Relaxed structures: K2Ag2TiS4

One point defect at a time was put into K2Ag2TiS4: Ag-on-Ti antisite; O interstitial. The perfect cell has 36 atoms. Its lattice was held, and the atoms relaxed.

A neutral Ag-on-Ti antisite in K2Ag2TiS4 (C222), 36-atom cell, spin-polarized, relaxed in r2SCAN:
36
Lattice="2.9715 -6.4919 5.9089 2.9715 6.4919 5.9089 -11.8861 0 0" pbc="T T T"
Ag -11.84 0.004 0.01
S -1.689 1.387 1.29
S -10.332 -1.476 1.433
S -7.489 1.5 1.411
Ag -8.906 0.028 2.903
Ag -2.985 -0.023 2.962
K -4.494 -3.319 4.434
K 1.505 -3.268 4.361
K -1.474 3.244 4.354
K -7.422 3.34 4.427
S -7.609 -1.379 4.6
S -1.707 -1.424 4.649
S -4.253 1.404 4.631
S 1.677 1.4 4.622
S 1.3 5.084 4.637
Ti -8.912 0.001 5.894
Ag -5.943 0.014 5.909
Ti -2.974 0.001 5.923
Ag 0 -0.022 5.909
Ag -5.943 6.489 5.909
Ti 0 6.483 5.909
S -4.277 -1.379 7.218
S 1.707 -1.424 7.169
S -7.633 1.404 7.187
S -1.677 1.4 7.195
S -1.3 5.084 7.181
K -7.392 -3.319 7.384
K -4.464 3.34 7.391
K -1.505 -3.268 7.456
K 1.474 3.244 7.464
Ag -2.98 0.028 8.915
Ag 2.985 -0.023 8.856
S -1.554 -1.476 10.385
S -4.397 1.5 10.407
S 1.689 1.387 10.528
Ag -0.046 0.004 11.807

A neutral Ag-on-Ti antisite in K2Ag2TiS4 (C222), 36-atom cell, spin-polarized, relaxed in PBEsol:
36
Lattice="2.9247 -6.3888 5.8239 2.9247 6.3888 5.8239 -11.6987 0 0" pbc="T T T"
S -4.217 -1.398 1.276
S -1.643 1.38 1.289
S -10.186 -1.456 1.409
S -7.357 1.484 1.418
Ag -8.773 0.008 2.884
Ag -2.933 -0.021 2.92
K 1.483 -3.214 4.292
K -1.467 3.205 4.294
K -4.419 -3.287 4.364
K -7.296 3.293 4.364
S -7.469 -1.375 4.518
S -4.214 1.386 4.543
S 1.637 1.396 4.545
S -1.656 -1.412 4.565
Ag -8.748 -6.38 5.818
Ag -5.849 -6.367 5.824
Ag -2.951 -6.38 5.829
Ti -8.771 0 5.813
Ag -5.849 0 5.824
Ti -2.928 0 5.835
Ag 0 -0.01 5.824
Ti 0 6.381 5.824
S -4.229 -1.375 7.13
S 1.656 -1.412 7.083
S -7.485 1.386 7.105
S -1.637 1.396 7.103
K -7.28 -3.287 7.284
K -4.403 3.293 7.284
K -1.483 -3.214 7.355
K 1.467 3.205 7.354
Ag 2.933 -0.021 8.728
Ag -2.926 0.008 8.764
S -1.513 -1.456 10.238
S -4.341 1.484 10.23
S 4.217 -1.398 10.372
S 1.643 1.38 10.359

A neutral O interstitial in K2Ag2TiS4 (C222), 36-atom cell, relaxed in r2SCAN:
37
Lattice="2.9715 -6.4919 5.9089 2.9715 6.4919 5.9089 -11.8861 0 0" pbc="T T T"
Ti -8.925 -0.017 0.044
Ag -5.95 -0.029 0.049
S -10.241 -1.395 1.322
S -7.627 1.411 1.299
Ag -2.994 -0.061 2.891
Ag -8.893 -0.015 2.971
K -1.624 3.316 4.288
K 1.467 -3.275 4.384
K -4.495 -3.191 4.41
S -4.428 1.31 4.421
K -7.421 3.217 4.382
S -7.64 -1.467 4.625
S -1.708 -1.333 4.632
S 1.709 1.384 4.64
S -4.67 5.011 4.728
Ti -3.005 0.153 5.85
Ag 0.08 -0.104 5.871
Ti -8.893 -0.034 5.911
Ag -5.97 -0.039 5.863
O -2.455 1.92 6.421
S 1.255 -5.104 7.15
S -1.267 5.009 7.138
S 1.73 -1.465 7.195
S -4.23 -1.294 7.171
S -7.61 1.387 7.181
K -1.563 -3.278 7.374
K 1.532 3.262 7.414
K -7.457 -3.3 7.473
S -1.329 1.26 7.513
K -4.571 3.175 7.467
Ag 2.979 0.004 8.848
Ag -2.928 -0.097 8.953
S 4.266 -1.424 10.499
S -4.241 1.38 10.545
S 1.646 1.369 10.512
Ag -5.955 -0.007 11.792
Ti 2.96 -0.037 11.78

A neutral O interstitial in K2Ag2TiS4 (C222), 36-atom cell, relaxed in PBEsol:
37
Lattice="2.9247 -6.3888 5.8239 2.9247 6.3888 5.8239 -11.6987 0 0" pbc="T T T"
Ti -8.784 -0.019 0.041
S -10.104 -1.385 1.315
S -7.481 1.384 1.3
Ag -2.948 -0.056 2.86
Ag -8.771 -0.015 2.927
K -1.577 3.26 4.206
K 1.432 -3.218 4.327
K -4.413 -3.15 4.345
K -7.304 3.162 4.313
S -4.365 1.311 4.352
S -7.503 -1.452 4.535
S -1.661 -1.335 4.553
S 1.656 1.374 4.559
S -4.584 4.919 4.632
Ag 0.073 -0.097 5.806
Ti -8.752 -0.033 5.823
Ag -5.869 -0.039 5.768
Ti -2.945 0.146 5.78
Ti -0.009 6.352 5.791
Ag -2.931 6.344 5.863
O -2.423 1.937 6.328
S 1.254 -5.009 7.069
S 1.687 -1.455 7.107
S -4.185 -1.304 7.078
S -7.468 1.373 7.093
S -1.259 4.918 7.06
K -1.543 -3.24 7.278
K 1.52 3.219 7.312
K -7.313 -3.23 7.359
S -1.315 1.237 7.408
K -4.522 3.132 7.367
Ag 2.937 0 8.721
Ag -2.896 -0.095 8.817
S 4.223 -1.41 10.335
S 1.599 1.352 10.343
S -4.191 1.375 10.377
Ag 5.839 0.003 11.625
